Relaxed crystal structures

CsMgAlS3 (C2221), relaxed in r2SCAN+rVV10:
{"group": "C222_1", "cell": {"a": 9.81, "b": 11.545, "c": 5.905}, "sites": [["Cs", "4b", 0, 0.6665, 0.25], ["Mg", "4a", 0.1677, 0, 0], ["Al", "4a", 0.851, 0, 0], ["S", "4b", 0, 0.1028, 0.25], ["S", "8c", 0.2678, 0.8837, 0.2826]]}

K2MgSiS4 (C2), relaxed in r2SCAN+rVV10:
{"group": "C2", "cell": {"a": 7.516, "b": 10.703, "c": 5.902, "beta": 118.05}, "sites": [["K", "2a", 0, 0.357, 0], ["K", "2b", 0, 0.6308, 0.5], ["Si", "2a", 0, -0.0146, 0], ["Mg", "2b", 0, 0.0051, 0.5], ["S", "4c", 0.1926, 0.1011, 0.9131], ["S", "4c", 0.1848, 0.8798, 0.3372]]}

K2MgSiS4 (Fddd), relaxed in r2SCAN+rVV10:
{"group": "Fddd", "origin": 1, "cell": {"a": 5.893, "b": 13.063, "c": 21.565}, "sites": [["K", "16g", 0, 0, 0.1816], ["Si", "8a", 0, 0, 0], ["Mg", "8b", 0, 0, 0.5], ["S", "32h", 0.2119, 0.9046, 0.0558]]}

K2MgGeS4 (Fddd), relaxed in r2SCAN+rVV10:
{"group": "Fddd", "origin": 1, "cell": {"a": 5.969, "b": 13.234, "c": 21.485}, "sites": [["K", "16g", 0, 0, 0.1824], ["Ge", "8a", 0, 0, 0], ["Mg", "8b", 0, 0, 0.5], ["S", "32h", 0.2206, 0.9024, 0.0575]]}

K2MgTiS4 (Fddd), relaxed in r2SCAN+rVV10:
{"group": "Fddd", "origin": 1, "cell": {"a": 5.953, "b": 13.133, "c": 22.236}, "sites": [["K", "16g", 0, 0, 0.1799], ["Ti", "8a", 0, 0, 0], ["Mg", "8b", 0, 0, 0.5], ["S", "32h", 0.2262, 0.8994, 0.0559]]}

K2MgS2 (Ibam), relaxed in r2SCAN+rVV10:
{"group": "Ibam", "cell": {"a": 6.899, "b": 12.548, "c": 6.259}, "sites": [["K", "8j", 0.152, 0.3519, 0], ["Mg", "4a", 0, 0, 0.25], ["S", "8j", 0.1974, 0.1037, 0]]}

K2MgSiS4 (P42/mcm), relaxed in r2SCAN+rVV10:
{"group": "P4_2/mcm", "cell": {"a": 5.266, "c": 13.264}, "sites": [["K", "4j", 0.2531, 0.2531, 0.5], ["Si", "2b", 0, 0, 0.25], ["Mg", "2d", 0.5, 0.5, 0.25], ["S", "8o", 0.2243, 0.2243, 0.1485]]}

K2MgSiS4 (P4/nbm), relaxed in r2SCAN+rVV10:
{"group": "P4/nbm", "origin": 1, "cell": {"a": 7.696, "c": 6.259}, "sites": [["K", "2a", 0, 0, 0], ["K", "2b", 0, 0, 0.5], ["Si", "2c", 0, 0.5, 0], ["Mg", "2d", 0, 0.5, 0.5], ["S", "8m", 0.154, 0.654, 0.2185]]}
